Relaxed structures: P63/mmc Cd(0001) on F-43m BAs(111)B

16 cells of Cd(0001) on 12 of BAs(111)B, with [2-1-10] along [1-21]; the film is strained by −1.8% and −1.8% in the plane and +4.1% along its normal. The learned potential PET-MAD placed the film on the substrate, for up to three pairs of terminations. DFT then relaxed up to 6 Å on each side of the interface, with the rest of the substrate held and the rest of the film rigid, and the same atoms of each slab alone.

The interface (As96B96Cd80), relaxed in r2SCAN+rVV10:
272
Lattice="0 11.7097 0 -10.1409 -5.8548 0 0 0 48" pbc="T T F"
B -8.447 -4.798 6.906
B -10.07 -1.989 6.905
B -6.825 -1.984 6.907
B -5.067 1.057 6.906
B -6.69 3.866 6.905
B -3.445 3.871 6.907
B -1.687 6.912 6.906
B -3.31 9.72 6.905
B -0.064 9.726 6.907
As -8.448 -0.839 7.047
As -1.688 -0.839 7.047
As -10.026 1.893 7.046
As -6.873 1.886 7.048
As -3.265 1.893 7.046
As -0.113 1.885 7.048
As -5.068 5.016 7.047
As -6.646 7.748 7.046
As -3.493 7.74 7.048
As -5.067 -0.972 7.107
As -8.447 4.883 7.107
As -1.687 4.883 7.107
B -8.447 -0.965 9.195
B -1.687 -0.965 9.195
B -10.131 1.949 9.196
B -6.765 1.949 9.196
B -3.371 1.949 9.196
B -0.004 1.949 9.196
B -5.067 4.89 9.195
B -6.751 7.804 9.196
B -3.385 7.804 9.196
B -5.067 -0.973 9.253
B -8.447 4.881 9.253
B -1.687 4.881 9.253
As -8.448 -2.924 9.887
As -10.134 0.005 9.902
As -6.761 0.005 9.902
As -3.373 0.005 9.902
As -0.001 0.005 9.902
As -8.448 2.926 9.902
As -5.068 2.931 9.887
As -1.688 2.926 9.902
As -6.753 5.86 9.902
As -3.381 5.86 9.902
As -5.068 8.781 9.902
As -1.687 8.786 9.887
B -8.451 -2.927 11.959
B -5.07 -2.927 11.959
B -6.761 0 11.959
B -3.38 0 11.959
B 0 0 11.959
B -8.451 2.927 11.959
B -5.07 2.927 11.959
B -1.69 2.927 11.959
B -6.761 5.855 11.959
B -3.38 5.855 11.959
B 0 5.855 11.959
B -1.69 8.782 11.959
As -8.451 -4.879 12.649
As -6.761 -1.952 12.649
As -3.38 -1.952 12.649
As -8.451 0.976 12.649
As -5.07 0.976 12.649
As -1.69 0.976 12.649
As -6.761 3.903 12.649
As -3.38 3.903 12.649
As 0 3.903 12.649
As -5.07 6.831 12.649
As -1.69 6.831 12.649
As 0 9.758 12.649
B -8.451 -4.879 14.719
B -6.761 -1.952 14.719
B -3.38 -1.952 14.719
B -8.451 0.976 14.719
B -5.07 0.976 14.719
B -1.69 0.976 14.719
B -6.761 3.903 14.719
B -3.38 3.903 14.719
B 0 3.903 14.719
B -5.07 6.831 14.719
B -1.69 6.831 14.719
B 0 9.758 14.719
As -6.761 -3.903 15.409
As -8.451 -0.976 15.409
As -5.07 -0.976 15.409
As -1.69 -0.976 15.409
As -6.761 1.952 15.409
As -3.38 1.952 15.409
As 0 1.952 15.409
As -8.451 4.879 15.409
As -5.07 4.879 15.409
As -1.69 4.879 15.409
As -3.38 7.807 15.409
As 0 7.807 15.409
B -6.761 -3.903 17.479
B -8.451 -0.976 17.479
B -5.07 -0.976 17.479
B -1.69 -0.976 17.479
B -6.761 1.952 17.479
B -3.38 1.952 17.479
B 0 1.952 17.479
B -8.451 4.879 17.479
B -5.07 4.879 17.479
B -1.69 4.879 17.479
B -3.38 7.807 17.479
B 0 7.806 17.479
As -8.451 -2.927 18.169
As -5.07 -2.927 18.169
As -6.761 0 18.169
As -3.38 0 18.169
As 0 0 18.169
As -8.451 2.927 18.169
As -5.07 2.927 18.169
As -1.69 2.927 18.169
As -6.761 5.855 18.169
As -3.38 5.855 18.169
As 0 5.855 18.169
As -1.69 8.782 18.169
B -8.451 -2.927 20.239
B -5.07 -2.927 20.239
B -6.761 0 20.239
B -3.38 0 20.239
B 0 0 20.239
B -8.451 2.927 20.239
B -5.07 2.927 20.239
B -1.69 2.927 20.239
B -6.761 5.855 20.239
B -3.38 5.855 20.239
B 0 5.855 20.239
B -1.69 8.782 20.239
As -8.451 -4.879 20.929
As -6.761 -1.952 20.929
As -3.38 -1.952 20.929
As -8.451 0.976 20.929
As -5.07 0.976 20.929
As -1.69 0.976 20.929
As -6.761 3.903 20.929
As -3.38 3.903 20.929
As 0 3.903 20.929
As -5.07 6.831 20.929
As -1.69 6.831 20.929
As 0 9.758 20.929
B -8.453 -4.877 22.994
B -3.385 -1.95 22.995
B -6.758 -1.949 22.995
B -8.449 0.974 23.003
B -5.071 0.972 22.996
B -1.695 0.974 23.002
B -6.758 3.904 22.995
B -3.384 3.906 22.994
B -0.001 3.899 22.994
B -5.071 6.834 23.002
B -1.687 6.832 22.994
B -0.002 9.755 22.996
As -6.764 -3.897 23.681
As -8.45 -0.983 23.679
As -5.071 -0.976 23.705
As -10.137 1.949 23.701
As -0.006 1.948 23.697
As -6.755 1.952 23.681
As -3.388 1.955 23.68
As -8.451 4.88 23.666
As -5.072 4.885 23.699
As -1.691 4.878 23.667
As -3.376 7.811 23.679
As -1.696 10.728 23.682
B -6.756 -3.898 25.745
B -8.448 -0.972 25.741
B -1.702 -0.973 25.748
B -6.761 1.945 25.746
B -3.382 1.947 25.742
B -8.452 4.879 25.717
B -1.691 4.879 25.718
B -3.387 7.811 25.741
B -5.073 -0.975 25.802
B -10.133 1.948 25.788
B -0.013 1.945 25.781
B -5.072 4.891 25.785
As -10.137 -0.031 26.446
As -8.421 2.943 26.45
As -1.72 2.938 26.447
As -6.789 5.876 26.448
As -3.357 5.876 26.44
As -0.006 11.674 26.443
As -8.448 -2.925 26.457
As -6.775 0.004 26.457
As -3.376 0.011 26.46
As -5.071 2.922 26.463
As -5.07 8.771 26.46
As -1.7 8.786 26.467
B -8.663 -3.038 28.486
B -5.07 3.158 28.497
B -1.507 8.661 28.505
Cd -10.112 -1.215 29.028
Cd -7.316 0.19 29.032
Cd -2.991 0.408 29.041
Cd -7.418 3.43 29
Cd -2.766 3.53 29.044
Cd -7.734 6.51 29.002
Cd -2.346 6.492 29.019
Cd -4.958 8.236 29.042
Cd -0.084 10.545 28.992
Cd -9.756 1.684 29.232
Cd -0.452 1.738 29.192
Cd -5.057 5.365 29.211
Cd -7.465 -2.483 30.305
Cd -5.218 1.881 30.344
Cd -2.574 9.461 30.323
Cd -5.092 -0.958 30.47
Cd -8.471 4.905 31.521
Cd -0.947 0.453 31.796
Cd -8.376 1.931 31.781
Cd -5.932 6.48 31.78
Cd -0.855 3.431 31.999
Cd -3.417 4.918 32.099
Cd -0.86 6.401 32.114
Cd -8.596 -4.066 32.685
Cd -8.562 -0.932 32.707
Cd -3.338 2.057 32.718
Cd -6.048 3.649 32.716
Cd -3.364 7.752 32.719
Cd -0.628 9.306 32.728
Cd -5.949 -2.514 32.812
Cd -3.306 -0.899 32.813
Cd -6.03 0.574 32.819
Cd -7.63 -2.414 35.381
Cd -5.095 -0.951 35.381
Cd -7.63 0.513 35.381
Cd -2.56 0.513 35.381
Cd -5.095 1.977 35.381
Cd -0.025 1.977 35.381
Cd -7.63 3.441 35.381
Cd -2.56 3.441 35.381
Cd -5.095 4.904 35.381
Cd -0.025 4.904 35.381
Cd -7.63 6.368 35.381
Cd -2.56 6.368 35.381
Cd -5.095 7.832 35.381
Cd -0.025 7.832 35.381
Cd -2.56 9.295 35.381
Cd -0.025 10.759 35.381
Cd -8.476 -3.881 38.246
Cd -5.94 -2.417 38.246
Cd -8.476 -0.954 38.246
Cd -3.405 -0.954 38.246
Cd -5.94 0.51 38.246
Cd -0.87 0.51 38.246
Cd -8.476 1.974 38.246
Cd -3.405 1.974 38.246
Cd -5.94 3.438 38.246
Cd -0.87 3.438 38.246
Cd -8.476 4.901 38.246
Cd -3.405 4.901 38.246
Cd -5.94 6.365 38.246
Cd -0.87 6.365 38.246
Cd -3.405 7.829 38.246
Cd -0.87 9.292 38.246
Cd -7.631 -2.412 41.139
Cd -5.096 -0.948 41.139
Cd -7.631 0.515 41.139
Cd -2.56 0.515 41.139
Cd -5.096 1.979 41.139
Cd -0.025 1.979 41.139
Cd -7.631 3.443 41.139
Cd -2.56 3.443 41.139
Cd -5.096 4.906 41.139
Cd -0.025 4.906 41.139
Cd -7.631 6.37 41.139
Cd -2.56 6.37 41.139
Cd -5.096 7.834 41.139
Cd -0.025 7.834 41.139
Cd -2.56 9.297 41.139
Cd -0.025 10.761 41.139

The strained slab of P63/mmc Cd(0001) alone (Cd80), relaxed in r2SCAN+rVV10:
80
Lattice="0 11.7097 0 -10.1409 -5.8548 0 0 0 25.6" pbc="T T F"
Cd -7.634 -2.384 7.2
Cd -5.098 -0.921 7.211
Cd -7.634 0.543 7.192
Cd -2.564 0.543 7.205
Cd -5.098 2.007 7.2
Cd -0.028 2.007 7.21
Cd -7.634 3.471 7.203
Cd -2.563 3.471 7.192
Cd -5.099 4.934 7.209
Cd -0.028 4.934 7.196
Cd -7.634 6.398 7.192
Cd -2.564 6.398 7.201
Cd -5.098 7.861 7.202
Cd -0.028 7.862 7.21
Cd -2.563 9.325 7.192
Cd -0.028 10.789 7.199
Cd -8.48 -3.859 10.001
Cd -5.946 -2.395 10.001
Cd -8.481 -0.931 10.013
Cd -3.41 -0.933 10.009
Cd -5.947 0.533 10.005
Cd -0.875 0.532 9.998
Cd -8.48 1.996 10.002
Cd -3.411 1.995 10.012
Cd -5.945 3.461 10.004
Cd -0.874 3.459 10.007
Cd -8.481 4.924 10.012
Cd -3.408 4.922 10.005
Cd -5.945 6.387 10.006
Cd -0.874 6.387 9.997
Cd -3.41 7.849 10.011
Cd -0.876 9.315 10.007
Cd -7.634 -2.396 12.805
Cd -5.099 -0.933 12.805
Cd -7.634 0.531 12.805
Cd -2.564 0.531 12.805
Cd -5.099 1.995 12.805
Cd -0.029 1.995 12.805
Cd -7.634 3.459 12.805
Cd -2.564 3.459 12.805
Cd -5.099 4.922 12.805
Cd -0.029 4.922 12.805
Cd -7.634 6.386 12.805
Cd -2.564 6.386 12.805
Cd -5.099 7.85 12.805
Cd -0.029 7.85 12.805
Cd -2.564 9.313 12.805
Cd -0.029 10.777 12.805
Cd -8.479 -3.863 15.67
Cd -5.944 -2.399 15.67
Cd -8.479 -0.936 15.67
Cd -3.409 -0.936 15.67
Cd -5.944 0.528 15.67
Cd -0.874 0.528 15.67
Cd -8.479 1.992 15.67
Cd -3.409 1.992 15.67
Cd -5.944 3.456 15.67
Cd -0.874 3.456 15.67
Cd -8.479 4.919 15.67
Cd -3.409 4.919 15.67
Cd -5.944 6.383 15.67
Cd -0.874 6.383 15.67
Cd -3.409 7.847 15.67
Cd -0.874 9.31 15.67
Cd -7.635 -2.394 18.563
Cd -5.099 -0.93 18.563
Cd -7.635 0.533 18.563
Cd -2.564 0.533 18.563
Cd -5.099 1.997 18.563
Cd -0.029 1.997 18.563
Cd -7.635 3.461 18.563
Cd -2.564 3.461 18.563
Cd -5.099 4.924 18.563
Cd -0.029 4.924 18.563
Cd -7.635 6.388 18.563
Cd -2.564 6.388 18.563
Cd -5.099 7.852 18.563
Cd -0.029 7.852 18.563
Cd -2.564 9.315 18.563
Cd -0.029 10.779 18.563

The interface (As96B96Cd80), relaxed in r2SCAN+rVV10:
272
Lattice="0 11.7097 0 -10.1409 -5.8548 0 0 0 50.4" pbc="T T F"
As -5.043 -2.898 7.088
As -8.424 2.957 7.088
As -1.663 2.957 7.088
B -6.549 -3.782 8.576
B -5.053 -1.204 8.64
B -9.93 2.073 8.576
B -6.967 2.083 8.588
B -3.169 2.073 8.576
B -0.207 2.083 8.588
B -8.433 4.651 8.64
B -1.673 4.651 8.64
B -3.587 7.938 8.588
B -8.432 -0.959 8.871
B -1.672 -0.959 8.871
B -5.052 4.896 8.871
As -10.099 -5.822 9.1
As -8.44 -2.928 9.101
As -6.718 0.033 9.1
As -3.383 0.029 9.099
As -5.059 2.927 9.101
As -6.764 5.884 9.099
As -3.338 5.888 9.1
As -0.003 5.883 9.099
As -1.679 8.782 9.101
As -5.09 -2.916 9.733
As -8.47 2.939 9.733
As -1.709 2.939 9.733
B -10.138 -5.841 11.305
B -8.453 -2.939 11.322
B -6.758 0.014 11.305
B -3.381 0.015 11.303
B -5.073 2.916 11.322
B -6.762 5.87 11.303
B -3.377 5.869 11.305
B -0.001 5.87 11.303
B -1.692 8.77 11.322
B -8.448 2.915 11.652
B -1.687 2.915 11.652
B -5.067 8.77 11.652
As -5.068 0.97 12.022
As -8.448 6.825 12.022
As -1.688 6.825 12.022
As -10.119 -1.923 12.08
As -6.786 -1.936 12.075
As -3.358 -1.923 12.08
As -8.451 0.942 12.083
As -1.691 0.942 12.083
As -6.738 3.932 12.08
As -3.405 3.919 12.075
As -5.071 6.797 12.083
As -0.025 9.773 12.075
B -8.451 -4.879 14.137
B -6.761 -1.952 14.137
B -3.38 -1.952 14.137
B -8.451 0.976 14.137
B -5.07 0.976 14.137
B -1.69 0.976 14.137
B -6.761 3.903 14.137
B -3.38 3.903 14.137
B 0 3.903 14.137
B -5.07 6.831 14.137
B -1.69 6.831 14.137
B 0 9.758 14.137
As -6.761 -3.903 14.827
As -8.451 -0.976 14.827
As -5.07 -0.976 14.827
As -1.69 -0.976 14.827
As -6.761 1.952 14.827
As -3.38 1.952 14.827
As 0 1.952 14.827
As -8.451 4.879 14.827
As -5.07 4.879 14.827
As -1.69 4.879 14.827
As -3.38 7.807 14.827
As 0 7.807 14.827
B -6.761 -3.903 16.897
B -8.451 -0.976 16.897
B -5.07 -0.976 16.897
B -1.69 -0.976 16.897
B -6.761 1.952 16.897
B -3.38 1.952 16.897
B 0 1.952 16.897
B -8.451 4.879 16.897
B -5.07 4.879 16.897
B -1.69 4.879 16.897
B -3.38 7.807 16.897
B 0 7.806 16.897
As -8.451 -2.927 17.587
As -5.07 -2.927 17.587
As -6.761 0 17.587
As -3.38 0 17.587
As 0 0 17.587
As -8.451 2.927 17.587
As -5.07 2.927 17.587
As -1.69 2.927 17.587
As -6.761 5.855 17.587
As -3.38 5.855 17.587
As 0 5.855 17.587
As -1.69 8.782 17.587
B -8.451 -2.927 19.657
B -5.07 -2.927 19.657
B -6.761 0 19.657
B -3.38 0 19.657
B 0 0 19.657
B -8.451 2.927 19.657
B -5.07 2.927 19.657
B -1.69 2.927 19.657
B -6.761 5.855 19.657
B -3.38 5.855 19.657
B 0 5.855 19.657
B -1.69 8.782 19.657
As -8.451 -4.879 20.347
As -6.761 -1.952 20.347
As -3.38 -1.952 20.347
As -8.451 0.976 20.347
As -5.07 0.976 20.347
As -1.69 0.976 20.347
As -6.761 3.903 20.347
As -3.38 3.903 20.347
As 0 3.903 20.347
As -5.07 6.831 20.347
As -1.69 6.831 20.347
As 0 9.758 20.347
B -8.451 -4.879 22.417
B -6.761 -1.952 22.417
B -3.38 -1.952 22.417
B -8.451 0.976 22.417
B -5.07 0.976 22.417
B -1.69 0.976 22.417
B -6.761 3.903 22.417
B -3.38 3.903 22.417
B 0 3.903 22.417
B -5.07 6.831 22.417
B -1.69 6.831 22.417
B 0 9.758 22.417
As -6.761 -3.903 23.107
As -8.451 -0.976 23.107
As -5.07 -0.976 23.107
As -1.69 -0.976 23.107
As -6.761 1.952 23.107
As -3.38 1.952 23.107
As 0 1.952 23.107
As -8.451 4.879 23.107
As -5.07 4.879 23.107
As -1.69 4.879 23.107
As -3.38 7.807 23.107
As 0 7.806 23.107
B -6.76 -3.903 25.071
B -3.384 1.95 25.072
B -0.001 7.803 25.072
B -8.451 -0.976 25.224
B -5.073 -0.977 25.224
B -0.001 1.94 25.227
B -6.762 1.95 25.225
B -8.46 4.882 25.228
B -5.072 4.876 25.222
B -1.69 4.878 25.223
B -3.383 7.807 25.223
B -1.683 10.737 25.227
As -8.412 -2.957 25.864
As -5.118 -2.953 25.89
As -6.762 -0.001 25.895
As -3.377 0.047 25.866
As -8.497 2.905 25.868
As -5.027 2.898 25.89
As -1.732 2.896 25.865
As -6.767 5.902 25.864
As -3.382 5.854 25.882
As 0 5.905 25.889
As -1.646 8.76 25.866
As -0.002 11.707 25.946
B -7.732 -3.365 27.774
B -5.839 -3.366 27.814
B -3.369 0.841 27.776
B -10.137 0.873 27.815
B -9.192 2.514 27.778
B -4.314 2.48 27.815
B -2.414 2.486 27.774
B -6.779 6.699 27.772
B -0.953 8.369 27.776
B -6.762 -0.002 27.935
B -3.382 5.853 27.914
B -0.001 11.701 28.038
As -6.828 -1.869 28.838
As -5.118 0.878 28.841
As -8.348 0.978 28.836
As -3.332 3.991 28.812
As -5.018 6.74 28.814
As -1.794 6.822 28.816
As -8.495 -4.905 28.883
As -1.652 0.947 28.883
As -0.004 9.799 28.893
Cd -2.541 4.292 31.405
Cd -5.146 5.84 31.406
Cd -2.5 7.329 31.409
Cd -7.615 -1.532 31.491
Cd -5.05 -0.014 31.5
Cd -7.667 1.442 31.506
Cd -2.461 1.356 31.505
Cd -7.73 7.243 31.502
Cd -0.006 8.862 31.517
Cd -5.091 2.887 31.69
Cd -5.088 8.747 31.699
Cd -0.025 5.826 31.753
Cd -0.033 2.926 31.943
Cd -7.591 4.359 31.92
Cd -2.569 10.183 31.961
Cd -0.014 11.677 32.236
Cd -3.393 5.826 33.984
Cd -3.373 2.912 34.32
Cd -5.936 7.26 34.342
Cd -0.886 7.293 34.441
Cd -8.46 -0.028 34.509
Cd -5.934 1.439 34.527
Cd -8.463 2.88 34.549
Cd -8.449 -2.95 34.618
Cd -5.932 -1.494 34.555
Cd -3.418 -0.012 34.596
Cd -0.889 1.467 34.758
Cd -8.424 5.83 34.777
Cd -3.434 8.689 34.834
Cd -0.876 10.178 34.758
Cd -5.847 4.369 34.857
Cd -0.908 4.412 34.859
Cd -7.627 -1.503 37.517
Cd -5.092 -0.04 37.517
Cd -7.627 1.424 37.517
Cd -2.557 1.424 37.517
Cd -5.092 2.888 37.517
Cd -0.021 2.888 37.517
Cd -7.627 4.352 37.517
Cd -2.557 4.352 37.517
Cd -5.092 5.815 37.517
Cd -0.021 5.815 37.517
Cd -7.627 7.279 37.517
Cd -2.557 7.279 37.517
Cd -5.092 8.743 37.517
Cd -0.021 8.743 37.517
Cd -2.557 10.206 37.517
Cd -0.021 11.67 37.517
Cd -8.472 -2.97 40.382
Cd -5.937 -1.506 40.382
Cd -8.472 -0.042 40.382
Cd -3.402 -0.042 40.382
Cd -5.937 1.421 40.382
Cd -0.867 1.421 40.382
Cd -8.472 2.885 40.382
Cd -3.402 2.885 40.382
Cd -5.937 4.349 40.382
Cd -0.867 4.349 40.382
Cd -8.472 5.812 40.382
Cd -3.402 5.812 40.382
Cd -5.937 7.276 40.382
Cd -0.867 7.276 40.382
Cd -3.402 8.74 40.382
Cd -0.867 10.203 40.382
Cd -7.627 -1.501 43.275
Cd -5.092 -0.037 43.275
Cd -7.627 1.426 43.275
Cd -2.557 1.426 43.275
Cd -5.092 2.89 43.275
Cd -0.022 2.89 43.275
Cd -7.627 4.354 43.275
Cd -2.557 4.354 43.275
Cd -5.092 5.817 43.275
Cd -0.022 5.817 43.275
Cd -7.627 7.281 43.275
Cd -2.557 7.281 43.275
Cd -5.092 8.745 43.275
Cd -0.022 8.745 43.275
Cd -2.557 10.209 43.275
Cd -0.022 11.672 43.275
